Relaxed structures from a DFT study of N at the Σ13 (431)[-111] symmetric tilt grain boundary in fcc Cu

They can include metastable forms and reference structures, such as a clean host or a free molecule. Learned potentials proposed many of the starting structures, and made any amorphous part.

A periodic cell (204 Cu and 1 N atoms), relaxed in r2SCAN with the first 30 atoms held:
205
Lattice="8.2576 5.2632 0 -2.0644 10.5264 0 0 0 24.3957" pbc="T T T"
Cu -0.011 1.46 0
Cu 4.099 2.841 0
Cu 1.796 4.2 0
Cu 4.048 5.269 0
Cu 2.053 6.723 0
Cu -0.03 8.105 0
Cu 6.164 8.105 0
Cu 3.86 9.463 0
Cu -0.081 10.531 0
Cu 6.112 10.532 0
Cu 4.118 11.986 0
Cu 5.925 14.727 0
Cu 0.014 5.767 1.167
Cu 6.208 5.767 1.167
Cu 2.079 11.029 1.167
Cu 2.089 2.034 1.319
Cu 4.154 7.297 1.319
Cu 6.218 12.56 1.319
Cu -0.046 3.351 1.593
Cu 2.018 8.614 1.593
Cu 4.084 13.877 1.593
Cu -0.046 3.351 22.803
Cu 2.018 8.614 22.803
Cu 4.084 13.877 22.803
Cu 2.089 2.034 23.076
Cu 4.154 7.297 23.076
Cu 6.218 12.56 23.076
Cu 0.014 5.767 23.229
Cu 6.208 5.767 23.229
Cu 2.079 11.029 23.229
Cu 4.119 4.681 2.206
Cu -0.009 9.949 2.205
Cu 6.186 9.948 2.208
Cu 0.046 0.887 2.388
Cu 2.112 6.147 2.384
Cu 4.176 11.413 2.387
Cu 0.007 7.586 2.749
Cu 6.201 7.585 2.754
Cu 2.073 12.848 2.753
Cu 2.023 3.736 3.075
Cu 4.088 9.003 3.076
Cu 6.151 14.266 3.073
Cu 0.008 5.125 3.508
Cu 6.196 5.123 3.51
Cu 2.072 10.39 3.506
Cu 4.14 6.575 3.798
Cu 0.01 11.84 3.798
Cu 6.203 11.839 3.799
Cu -0.009 2.704 4.136
Cu 2.056 7.963 4.127
Cu 4.122 13.229 4.137
Cu 4.103 4.102 4.561
Cu -0.027 9.369 4.553
Cu 6.169 9.37 4.563
Cu -0.004 0.273 4.858
Cu 2.065 5.533 4.854
Cu 4.131 10.803 4.863
Cu 6.194 6.95 5.207
Cu 0 6.953 5.2
Cu 2.066 12.218 5.204
Cu 2.043 3.099 5.571
Cu 4.108 8.363 5.566
Cu 6.167 13.623 5.566
Cu -0.016 4.504 5.929
Cu 6.169 4.495 5.931
Cu 2.046 9.759 5.914
Cu -0.019 11.2 6.247
Cu 4.118 5.931 6.253
Cu 6.186 11.205 6.258
Cu -0.001 2.08 6.623
Cu 2.064 7.329 6.604
Cu 4.132 12.6 6.646
Cu 4.1 3.487 6.994
Cu -0.042 8.751 6.965
Cu 6.167 8.754 6.979
Cu 2.034 4.908 7.329
Cu 4.098 10.172 7.335
Cu 6.147 15.429 7.324
Cu 6.19 6.338 7.618
Cu 0.005 6.351 7.613
Cu 2.054 11.602 7.593
Cu 4.119 7.714 8.041
Cu 2.055 2.47 8.066
Cu 6.174 12.998 8.079
Cu 2.019 9.091 8.339
Cu -0.04 3.869 8.377
Cu 4.087 14.383 8.389
Cu 4.087 5.306 8.683
Cu -0.078 10.573 8.658
Cu 6.157 10.585 8.673
Cu 0.003 1.466 9.122
Cu 2.098 6.718 9.14
Cu 4.16 11.953 9.196
Cu -0.011 8.143 9.442
Cu 4.079 2.862 9.481
Cu 6.168 8.127 9.451
Cu 1.985 4.294 9.79
Cu 4.065 9.486 9.759
Cu 6.118 14.837 9.798
Cu -0.02 5.763 9.934
Cu 1.959 10.924 9.868
Cu 6.155 5.752 9.95
Cu 2.021 1.866 10.637
Cu 4.168 7.136 10.665
Cu 6.305 12.426 10.672
Cu -0.056 3.208 10.898
Cu 2.024 8.456 10.908
Cu 4.12 13.788 10.914
Cu 4.053 4.754 11.044
Cu -0.057 9.978 11.032
Cu 6.147 9.99 11.015
N 3.071 12.085 10.989
Cu 2.16 10.598 12.149
Cu 2.021 3.845 12.204
Cu 0.03 5.309 12.16
Cu 6.239 5.319 12.181
Cu 4.138 9.081 12.197
Cu 6.194 14.379 12.221
Cu 0.029 7.73 12.286
Cu 6.221 7.73 12.27
Cu 0.245 1.102 12.372
Cu 2.291 6.358 12.376
Cu 4.48 11.617 12.354
Cu 2.042 13.064 12.376
Cu 4.111 4.844 13.387
Cu 0.017 10.097 13.364
Cu 6.185 10.088 13.369
Cu 2.054 8.603 13.529
Cu -0.03 3.316 13.551
Cu 4.141 13.875 13.594
Cu 4.187 7.242 13.833
Cu 6.265 12.505 13.845
Cu 2.107 1.983 13.854
Cu 0.038 5.878 14.388
Cu 6.22 5.886 14.404
Cu 2.078 11.14 14.402
Cu 2.032 4.416 14.608
Cu 4.097 9.691 14.593
Cu 6.183 14.959 14.612
Cu 4.131 2.989 14.977
Cu 0.011 8.248 14.969
Cu 6.19 8.25 14.973
Cu 0.046 1.567 15.289
Cu 2.119 6.828 15.26
Cu 4.178 12.088 15.279
Cu 4.134 5.435 15.734
Cu 0.003 10.693 15.727
Cu 6.201 10.693 15.72
Cu -0.003 3.985 16.013
Cu 6.194 3.987 16.029
Cu 2.066 9.244 16.012
Cu 2.073 2.585 16.365
Cu 4.139 7.852 16.353
Cu 6.206 13.113 16.358
Cu 0.025 6.436 16.758
Cu 6.219 6.438 16.771
Cu 2.091 11.7 16.765
Cu 2.068 5.006 17.069
Cu 4.134 10.27 17.068
Cu 6.198 15.533 17.08
Cu 4.128 3.585 17.426
Cu 0.003 8.848 17.421
Cu 6.194 8.849 17.421
Cu 0.017 2.173 17.781
Cu 2.082 7.431 17.769
Cu 4.149 12.695 17.78
Cu 4.143 6.026 18.146
Cu 0.015 11.288 18.145
Cu 6.208 11.288 18.139
Cu 0.01 4.586 18.465
Cu 6.202 4.584 18.472
Cu 2.076 9.847 18.465
Cu 2.063 3.177 18.843
Cu 4.128 8.438 18.836
Cu 6.193 13.701 18.841
Cu 0.02 7.021 19.185
Cu 6.213 7.021 19.192
Cu 2.086 12.283 19.189
Cu 0.022 0.341 19.54
Cu 2.088 5.604 19.536
Cu 4.152 10.865 19.537
Cu 4.125 4.168 19.838
Cu -0.003 9.43 19.835
Cu 6.192 9.431 19.834
Cu 0.007 2.76 20.268
Cu 2.071 8.021 20.262
Cu 4.136 13.284 20.267
Cu 2.091 1.364 20.597
Cu 4.154 6.628 20.596
Cu 6.218 11.89 20.595
Cu 0.026 5.175 20.881
Cu 6.219 5.174 20.883
Cu 2.09 10.436 20.882
Cu 2.035 3.78 21.339
Cu 4.101 9.041 21.334
Cu 6.164 14.306 21.337
Cu 0.013 7.617 21.648
Cu 6.207 7.618 21.65
Cu 2.079 12.881 21.65
Cu 0.053 0.917 22.005
Cu 2.118 6.181 22.003
Cu 4.182 11.442 22.005
Cu 4.139 4.723 22.182
Cu 0.009 9.984 22.181
Cu 6.204 9.984 22.18

A periodic cell (203 Cu and 1 N atoms), relaxed in r2SCAN with the first 30 atoms held:
204
Lattice="8.2576 5.2632 0 -2.0644 10.5264 0 0 0 24.3957" pbc="T T T"
Cu -0.011 1.46 0
Cu 4.099 2.841 0
Cu 1.796 4.2 0
Cu 4.048 5.269 0
Cu 2.053 6.723 0
Cu -0.03 8.105 0
Cu 6.164 8.105 0
Cu 3.86 9.463 0
Cu -0.081 10.531 0
Cu 6.112 10.532 0
Cu 4.118 11.986 0
Cu 5.925 14.727 0
Cu 0.014 5.767 1.167
Cu 6.208 5.767 1.167
Cu 2.079 11.029 1.167
Cu 2.089 2.034 1.319
Cu 4.154 7.297 1.319
Cu 6.218 12.56 1.319
Cu -0.046 3.351 1.593
Cu 2.018 8.614 1.593
Cu 4.084 13.877 1.593
Cu -0.046 3.351 22.803
Cu 2.018 8.614 22.803
Cu 4.084 13.877 22.803
Cu 2.089 2.034 23.076
Cu 4.154 7.297 23.076
Cu 6.218 12.56 23.076
Cu 0.014 5.767 23.229
Cu 6.208 5.767 23.229
Cu 2.079 11.029 23.229
Cu 4.136 4.719 2.226
Cu 0.004 9.978 2.218
Cu 6.195 9.969 2.22
Cu 0.049 0.913 2.399
Cu 2.115 6.173 2.401
Cu 4.178 11.439 2.398
Cu 0.01 7.608 2.753
Cu 6.203 7.601 2.774
Cu 2.075 12.877 2.76
Cu 2.032 3.766 3.082
Cu 4.092 9.03 3.078
Cu 6.157 14.295 3.072
Cu 0.016 5.158 3.525
Cu 6.211 5.168 3.535
Cu 2.083 10.431 3.518
Cu 2.082 1.354 3.812
Cu 4.147 6.617 3.829
Cu 6.209 11.875 3.805
Cu 2.06 8.009 4.141
Cu -0.004 2.74 4.157
Cu 4.125 13.281 4.15
Cu 4.119 4.16 4.588
Cu -0.015 9.412 4.568
Cu 6.176 9.406 4.581
Cu 0.01 0.322 4.873
Cu 2.076 5.585 4.88
Cu 4.139 10.86 4.87
Cu 0.005 6.999 5.218
Cu 2.073 12.277 5.226
Cu 6.202 6.997 5.268
Cu 2.052 3.156 5.589
Cu 4.113 8.425 5.583
Cu 6.177 13.679 5.571
Cu 2.057 9.833 5.933
Cu -0.008 4.551 5.955
Cu 6.19 4.577 5.982
Cu 4.138 6.009 6.306
Cu -0.002 11.266 6.267
Cu 6.192 11.259 6.267
Cu 2.067 7.411 6.631
Cu -0.004 2.131 6.665
Cu 4.131 12.695 6.652
Cu 4.117 3.574 7.02
Cu -0.02 8.821 6.984
Cu 6.173 8.808 7.021
Cu 4.114 10.26 7.331
Cu 6.181 15.499 7.341
Cu 2.054 4.981 7.355
Cu 0.011 6.406 7.643
Cu 2.07 11.685 7.643
Cu 6.216 6.389 7.778
Cu 2.04 2.551 8.077
Cu 4.123 7.828 8.075
Cu 6.18 13.074 8.054
Cu -0.033 3.938 8.419
Cu 2.034 9.227 8.369
Cu 6.163 3.993 8.481
Cu 4.141 5.427 8.733
Cu -0.021 10.671 8.682
Cu 6.176 10.665 8.693
Cu 2.1 6.815 9.138
Cu 4.152 12.073 9.147
Cu 0.006 1.5 9.207
Cu -0.032 8.229 9.431
Cu 4.095 2.958 9.462
Cu 6.169 8.172 9.496
Cu 2.011 4.403 9.811
Cu 4.064 9.655 9.78
Cu 6.135 14.888 9.785
Cu 0 5.866 10.009
Cu 2.049 11.117 9.996
Cu 2.088 1.966 10.621
Cu 6.364 5.817 10.575
Cu 4.142 7.237 10.628
Cu 6.216 12.496 10.626
Cu 1.994 8.612 10.835
Cu -0.049 3.307 10.886
Cu 4.075 13.814 10.916
Cu 4.098 4.782 11.035
Cu -0.087 10.09 11.031
Cu 6.119 10.077 11.03
Cu 2.089 6.349 11.819
Cu -0.042 7.767 12.136
Cu 4.319 11.627 12.11
Cu 0.211 1.126 12.159
Cu 2.01 3.873 12.212
Cu -0.073 5.326 12.238
N 5.057 6.122 12.203
Cu 6.188 7.798 12.183
Cu 4.05 9.172 12.192
Cu 2.029 10.579 12.224
Cu 2.045 12.985 12.165
Cu 6.082 14.46 12.197
Cu 4.111 4.72 13.36
Cu -0.096 10.026 13.374
Cu 6.088 10.039 13.382
Cu -0.056 3.263 13.516
Cu 1.967 8.476 13.474
Cu 4.08 13.745 13.462
Cu 2.091 1.913 13.738
Cu 6.395 5.771 13.745
Cu 4.081 7.166 13.694
Cu 6.231 12.448 13.706
Cu 2.017 11.049 14.444
Cu -0.034 5.794 14.457
Cu 2.005 4.342 14.606
Cu 4.022 9.575 14.605
Cu 6.123 14.826 14.614
Cu 4.09 2.899 14.921
Cu 6.14 8.105 14.882
Cu -0.037 8.164 14.951
Cu -0.005 1.444 15.175
Cu 4.146 12.011 15.228
Cu 2.085 6.761 15.261
Cu 4.125 5.382 15.651
Cu -0.046 10.616 15.72
Cu 6.14 10.603 15.713
Cu 6.146 3.943 15.902
Cu -0.054 3.869 15.989
Cu 2.009 9.157 16.013
Cu 2.03 2.494 16.315
Cu 4.108 7.773 16.308
Cu 6.168 13.018 16.327
Cu 6.205 6.339 16.61
Cu -0.003 6.362 16.777
Cu 2.055 11.64 16.764
Cu 2.039 4.937 17.043
Cu 4.088 10.209 17.057
Cu 6.162 15.449 17.054
Cu 4.105 3.534 17.368
Cu -0.037 8.777 17.413
Cu 6.153 8.756 17.375
Cu -0.017 2.081 17.73
Cu 4.12 12.655 17.732
Cu 2.057 7.371 17.769
Cu 4.131 5.973 18.083
Cu -0.017 11.225 18.133
Cu 6.176 11.217 18.129
Cu -0.023 4.507 18.446
Cu 6.177 4.539 18.41
Cu 2.041 9.793 18.459
Cu 2.042 3.119 18.803
Cu 4.101 8.389 18.81
Cu 6.165 13.64 18.82
Cu 6.192 6.961 19.128
Cu -0.005 6.965 19.183
Cu 2.064 12.247 19.168
Cu -0.001 0.289 19.523
Cu 2.068 5.555 19.514
Cu 4.126 10.832 19.52
Cu 4.112 4.135 19.805
Cu -0.027 9.383 19.832
Cu 6.165 9.376 19.817
Cu -0.01 2.709 20.241
Cu 4.119 13.254 20.242
Cu 2.054 7.983 20.259
Cu 2.075 1.327 20.586
Cu 4.142 6.591 20.567
Cu 6.202 11.847 20.591
Cu 0.008 5.131 20.875
Cu 6.204 5.143 20.864
Cu 2.073 10.41 20.878
Cu 2.026 3.747 21.306
Cu 4.087 9.015 21.311
Cu 6.151 14.273 21.317
Cu 0.007 7.59 21.64
Cu 6.2 7.585 21.618
Cu 2.072 12.86 21.631
Cu 0.047 0.893 22.002
Cu 2.113 6.155 21.998
Cu 4.176 11.425 21.999
Cu 4.127 4.699 22.174
Cu -0.005 9.956 22.183
Cu 6.187 9.95 22.18

A periodic cell (204 Cu and 1 N atoms), relaxed in r2SCAN with the first 30 atoms held:
205
Lattice="8.2576 5.2632 0 -2.0644 10.5264 0 0 0 24.3957" pbc="T T T"
Cu -0.011 1.46 0
Cu 4.099 2.841 0
Cu 1.796 4.2 0
Cu 4.048 5.269 0
Cu 2.053 6.723 0
Cu -0.03 8.105 0
Cu 6.164 8.105 0
Cu 3.86 9.463 0
Cu -0.081 10.531 0
Cu 6.112 10.532 0
Cu 4.118 11.986 0
Cu 5.925 14.727 0
Cu 0.014 5.767 1.167
Cu 6.208 5.767 1.167
Cu 2.079 11.029 1.167
Cu 2.089 2.034 1.319
Cu 4.154 7.297 1.319
Cu 6.218 12.56 1.319
Cu -0.046 3.351 1.593
Cu 2.018 8.614 1.593
Cu 4.084 13.877 1.593
Cu -0.046 3.351 22.803
Cu 2.018 8.614 22.803
Cu 4.084 13.877 22.803
Cu 2.089 2.034 23.076
Cu 4.154 7.297 23.076
Cu 6.218 12.56 23.076
Cu 0.014 5.767 23.229
Cu 6.208 5.767 23.229
Cu 2.079 11.029 23.229
Cu 4.128 4.703 2.208
Cu 0.001 9.967 2.212
Cu 6.194 9.97 2.209
Cu 0.049 0.901 2.388
Cu 2.113 6.167 2.388
Cu 4.178 11.431 2.39
Cu 0.009 7.603 2.746
Cu 6.203 7.604 2.743
Cu 2.074 12.866 2.748
Cu 2.029 3.761 3.064
Cu 4.093 9.027 3.061
Cu 6.157 14.287 3.066
Cu 0.013 5.154 3.509
Cu 6.205 5.152 3.508
Cu 2.079 10.418 3.513
Cu 2.079 1.341 3.798
Cu 4.143 6.607 3.793
Cu 6.209 11.868 3.798
Cu -0.004 2.737 4.121
Cu 2.059 8 4.128
Cu 4.125 13.261 4.129
Cu 4.112 4.14 4.556
Cu -0.016 9.402 4.561
Cu 6.175 9.403 4.552
Cu 0.007 0.309 4.852
Cu 2.071 5.574 4.853
Cu 4.138 10.838 4.858
Cu 0.007 6.992 5.202
Cu 6.196 6.992 5.195
Cu 2.069 12.255 5.206
Cu 2.05 3.143 5.556
Cu 4.109 8.407 5.555
Cu 6.178 13.665 5.561
Cu 6.185 4.548 5.921
Cu -0.011 4.55 5.923
Cu 2.055 9.813 5.931
Cu 4.124 5.988 6.244
Cu -0.004 11.248 6.255
Cu 6.191 11.247 6.251
Cu 0.001 2.134 6.593
Cu 2.067 7.394 6.615
Cu 4.13 12.658 6.616
Cu 4.111 3.545 6.972
Cu -0.017 8.808 6.979
Cu 6.172 8.808 6.963
Cu 2.041 4.964 7.315
Cu 4.111 10.223 7.322
Cu 6.176 15.479 7.315
Cu 0.006 6.396 7.62
Cu 6.194 6.392 7.607
Cu 2.071 11.656 7.625
Cu 2.06 2.533 8.041
Cu 4.119 7.805 8.038
Cu 6.185 13.052 8.043
Cu -0.028 3.926 8.374
Cu 6.166 3.929 8.372
Cu 2.037 9.197 8.38
Cu 4.102 5.387 8.659
Cu -0.028 10.646 8.688
Cu 6.168 10.638 8.671
Cu 0.009 1.509 9.048
Cu 2.091 6.786 9.12
Cu 4.154 12.03 9.104
Cu 4.106 2.935 9.431
Cu -0.021 8.191 9.433
Cu 6.171 8.196 9.414
Cu 2.012 4.381 9.761
Cu 4.06 9.639 9.79
Cu 6.134 14.881 9.779
Cu -0.007 5.814 9.963
Cu 6.182 5.831 9.96
Cu 2.046 11.099 9.985
Cu 2.094 1.909 10.573
Cu 4.175 7.208 10.569
Cu 6.241 12.426 10.583
Cu 4.105 13.754 10.832
Cu -0.089 3.245 10.852
Cu 2.032 8.531 10.863
Cu 4.094 4.796 11.007
Cu -0.035 10.006 11.04
Cu 6.146 10.011 11.025
N 1.051 2.334 12.18
Cu 2.118 3.942 12.2
Cu 6.185 5.212 12.167
Cu 0.011 5.327 12.194
Cu 2.334 6.38 12.161
Cu 0.035 7.717 12.175
Cu 6.149 7.661 12.22
Cu 4.11 9.071 12.201
Cu 2.128 10.545 12.208
Cu 4.397 11.597 12.169
Cu 2.141 12.983 12.166
Cu 6.174 14.284 12.183
Cu 0.04 0.861 12.829
Cu 4.104 4.776 13.375
Cu 0.014 9.96 13.392
Cu 6.142 10.014 13.368
Cu 2.041 8.495 13.528
Cu 4.11 13.739 13.529
Cu -0.053 3.307 13.57
Cu 2.176 1.914 13.799
Cu 4.169 7.183 13.822
Cu 6.258 12.413 13.794
Cu 0.011 5.792 14.435
Cu 6.212 5.81 14.396
Cu 2.081 11.076 14.434
Cu 2.042 4.364 14.648
Cu 4.076 9.612 14.612
Cu 6.155 14.841 14.616
Cu 4.142 2.924 14.965
Cu -0.001 8.154 14.984
Cu 6.186 8.182 14.975
Cu 0.037 1.501 15.331
Cu 2.108 6.765 15.288
Cu 4.187 12.022 15.279
Cu 4.134 5.373 15.726
Cu -0.005 10.633 15.722
Cu 6.187 10.62 15.725
Cu -0.008 3.917 16.038
Cu 2.05 9.177 16.021
Cu 4.121 14.441 16.018
Cu 2.085 2.522 16.355
Cu 4.136 7.787 16.358
Cu 6.202 13.037 16.354
Cu 0.023 6.376 16.786
Cu 6.212 6.374 16.772
Cu 2.091 11.646 16.777
Cu 2.065 4.952 17.087
Cu 4.125 10.213 17.071
Cu 6.19 15.464 17.08
Cu 4.128 3.536 17.425
Cu -0.006 8.797 17.424
Cu 6.186 8.791 17.431
Cu 0.018 2.116 17.79
Cu 2.081 7.384 17.786
Cu 4.144 12.646 17.78
Cu 4.141 5.978 18.148
Cu 0.009 11.239 18.144
Cu 6.203 11.232 18.144
Cu 0.003 4.535 18.48
Cu 6.198 4.537 18.474
Cu 2.067 9.803 18.469
Cu 2.063 3.132 18.841
Cu 4.122 8.399 18.839
Cu 6.188 13.652 18.838
Cu 0.016 6.983 19.194
Cu 6.21 6.98 19.193
Cu 2.081 12.248 19.191
Cu 0.02 0.301 19.545
Cu 2.082 5.567 19.545
Cu 4.148 10.83 19.539
Cu 4.121 4.133 19.841
Cu -0.008 9.395 19.839
Cu 6.184 9.393 19.844
Cu 0.007 2.725 20.272
Cu 2.067 7.992 20.268
Cu 4.132 13.253 20.27
Cu 2.088 1.335 20.599
Cu 4.152 6.6 20.599
Cu 6.217 11.859 20.6
Cu 0.019 5.148 20.889
Cu 6.213 5.147 20.887
Cu 2.086 10.412 20.885
Cu 2.033 3.757 21.334
Cu 4.096 9.021 21.331
Cu 6.162 14.281 21.331
Cu 0.013 7.6 21.649
Cu 6.208 7.598 21.648
Cu 2.077 12.864 21.649
Cu 0.053 0.895 22.012
Cu 2.117 6.164 22.008
Cu 4.181 11.425 22.009
Cu 4.131 4.703 22.186
Cu 0.005 9.965 22.185
Cu 6.194 9.962 22.189

A periodic cell (204 Cu and 1 N atoms), relaxed in r2SCAN with the first 30 atoms held:
205
Lattice="8.2576 5.2632 0 -2.0644 10.5264 0 0 0 24.3957" pbc="T T T"
Cu -0.011 1.46 0
Cu 4.099 2.841 0
Cu 1.796 4.2 0
Cu 4.048 5.269 0
Cu 2.053 6.723 0
Cu -0.03 8.105 0
Cu 6.164 8.105 0
Cu 3.86 9.463 0
Cu -0.081 10.531 0
Cu 6.112 10.532 0
Cu 4.118 11.986 0
Cu 5.925 14.727 0
Cu 0.014 5.767 1.167
Cu 6.208 5.767 1.167
Cu 2.079 11.029 1.167
Cu 2.089 2.034 1.319
Cu 4.154 7.297 1.319
Cu 6.218 12.56 1.319
Cu -0.046 3.351 1.593
Cu 2.018 8.614 1.593
Cu 4.084 13.877 1.593
Cu -0.046 3.351 22.803
Cu 2.018 8.614 22.803
Cu 4.084 13.877 22.803
Cu 2.089 2.034 23.076
Cu 4.154 7.297 23.076
Cu 6.218 12.56 23.076
Cu 0.014 5.767 23.229
Cu 6.208 5.767 23.229
Cu 2.079 11.029 23.229
Cu 4.131 4.704 2.209
Cu 0.002 9.965 2.209
Cu 6.197 9.968 2.211
Cu 0.052 0.901 2.386
Cu 2.116 6.166 2.389
Cu 4.18 11.428 2.389
Cu 6.207 7.603 2.748
Cu 2.078 12.864 2.749
Cu 0.013 7.601 2.751
Cu 2.032 3.759 3.066
Cu 4.098 9.024 3.067
Cu 6.16 14.285 3.063
Cu 0.021 5.149 3.51
Cu 6.211 5.153 3.51
Cu 2.084 10.415 3.511
Cu 2.086 1.338 3.794
Cu 4.151 6.604 3.797
Cu 6.214 11.865 3.798
Cu 0.003 2.731 4.128
Cu 2.069 7.997 4.131
Cu 4.132 13.259 4.128
Cu 4.119 4.139 4.556
Cu -0.009 9.398 4.555
Cu 6.186 9.4 4.561
Cu 0.015 0.307 4.851
Cu 2.082 5.572 4.855
Cu 4.145 10.835 4.859
Cu 0.016 6.983 5.205
Cu 6.208 6.99 5.206
Cu 2.079 12.254 5.204
Cu 2.06 3.138 5.557
Cu 4.125 8.403 5.563
Cu 6.189 13.663 5.556
Cu 0.005 4.543 5.928
Cu 6.196 4.545 5.923
Cu 2.068 9.808 5.928
Cu 0.005 11.243 6.244
Cu 4.139 5.985 6.252
Cu 6.202 11.244 6.254
Cu 0.013 2.125 6.609
Cu 2.08 7.39 6.616
Cu 4.144 12.654 6.615
Cu 4.126 3.546 6.969
Cu -0.004 8.795 6.968
Cu 6.19 8.803 6.979
Cu 2.065 4.961 7.317
Cu 4.126 10.221 7.328
Cu 6.184 15.48 7.315
Cu 0.022 6.384 7.626
Cu 6.212 6.389 7.625
Cu 2.083 11.656 7.615
Cu 2.07 2.534 8.033
Cu 4.136 7.794 8.046
Cu 6.2 13.054 8.038
Cu -0.01 3.923 8.377
Cu 2.053 9.179 8.38
Cu 4.121 14.452 8.381
Cu 4.128 5.38 8.676
Cu -0.009 10.631 8.652
Cu 6.191 10.64 8.678
Cu 0.03 1.506 9.101
Cu 2.11 6.766 9.11
Cu 4.184 12.036 9.118
Cu 4.137 2.929 9.414
Cu -0.004 8.181 9.427
Cu 6.181 8.188 9.434
Cu 2.028 4.368 9.781
Cu 4.09 9.613 9.798
Cu 6.144 14.876 9.788
Cu 2.109 11.065 9.947
Cu 0.016 5.817 9.981
Cu 6.208 5.817 9.986
Cu 2.1 1.956 10.488
Cu 4.186 7.167 10.595
Cu 6.255 12.443 10.591
Cu -0.039 3.269 10.852
Cu 2.052 8.483 10.867
Cu 4.093 13.76 10.876
Cu 4.114 4.755 11.029
Cu -0.009 9.983 10.992
Cu 6.173 10.031 11.027
Cu 0.234 1.089 12.159
Cu 2.039 3.856 12.197
Cu 0.044 5.28 12.206
Cu 6.269 5.264 12.208
Cu 2.331 6.326 12.162
Cu 0.03 7.691 12.186
Cu 6.232 7.687 12.183
Cu 4.143 9.057 12.196
Cu 2.198 10.508 12.208
N 0.389 11.539 12.198
Cu 4.413 11.595 12.157
Cu 2.056 12.955 12.176
Cu 6.179 14.314 12.195
Cu 4.102 4.742 13.368
Cu -0.019 9.978 13.399
Cu 6.158 10.021 13.369
Cu -0.052 3.251 13.532
Cu 2.041 8.465 13.519
Cu 4.082 13.738 13.508
Cu 4.173 7.155 13.782
Cu 6.241 12.431 13.786
Cu 2.087 1.951 13.899
Cu -0.006 5.807 14.426
Cu 6.187 5.807 14.425
Cu 2.087 11.057 14.463
Cu 2.011 4.359 14.614
Cu 4.071 9.601 14.594
Cu 6.127 14.865 14.6
Cu 4.127 2.921 14.98
Cu -0.019 8.173 14.961
Cu 6.167 8.178 14.958
Cu 0.017 1.497 15.292
Cu 2.096 6.757 15.282
Cu 4.172 12.026 15.275
Cu 4.109 5.37 15.719
Cu -0.027 10.623 15.741
Cu 6.173 10.629 15.717
Cu -0.026 3.911 16.017
Cu 2.036 9.168 16.016
Cu 4.108 14.44 16.015
Cu 4.122 7.785 16.344
Cu 2.059 2.526 16.358
Cu 6.189 13.044 16.351
Cu 0.009 6.377 16.772
Cu 6.2 6.38 16.774
Cu 2.071 11.648 16.785
Cu 2.05 4.953 17.079
Cu 4.112 10.211 17.067
Cu 6.172 15.471 17.078
Cu 4.115 3.539 17.427
Cu -0.017 8.788 17.427
Cu 6.177 8.796 17.418
Cu 0.004 2.117 17.784
Cu 2.07 7.383 17.779
Cu 4.135 12.646 17.779
Cu 4.13 5.978 18.142
Cu 6.191 11.236 18.14
Cu -0.003 11.237 18.151
Cu -0.007 4.535 18.468
Cu 6.187 4.537 18.472
Cu 2.057 9.801 18.468
Cu 2.051 3.131 18.838
Cu 4.116 8.395 18.832
Cu 6.18 13.655 18.838
Cu 0.009 6.978 19.189
Cu 6.201 6.983 19.189
Cu 2.072 12.247 19.193
Cu 0.009 0.302 19.543
Cu 2.074 5.568 19.54
Cu 4.138 10.83 19.536
Cu 4.113 4.135 19.841
Cu -0.014 9.394 19.84
Cu 6.177 9.395 19.837
Cu -0.002 2.726 20.269
Cu 2.064 7.99 20.266
Cu 4.127 13.252 20.268
Cu 2.082 1.332 20.601
Cu 4.146 6.597 20.598
Cu 6.209 11.858 20.598
Cu 0.015 5.146 20.885
Cu 6.207 5.147 20.886
Cu 2.079 10.41 20.886
Cu 2.03 3.757 21.328
Cu 4.093 9.019 21.327
Cu 6.156 14.282 21.329
Cu 0.01 7.595 21.643
Cu 6.204 7.598 21.646
Cu 2.075 12.862 21.646
Cu 0.05 0.897 22.009
Cu 2.115 6.162 22.008
Cu 4.179 11.422 22.009
Cu 4.129 4.699 22.188
Cu -0.002 9.958 22.188
Cu 6.193 9.961 22.187
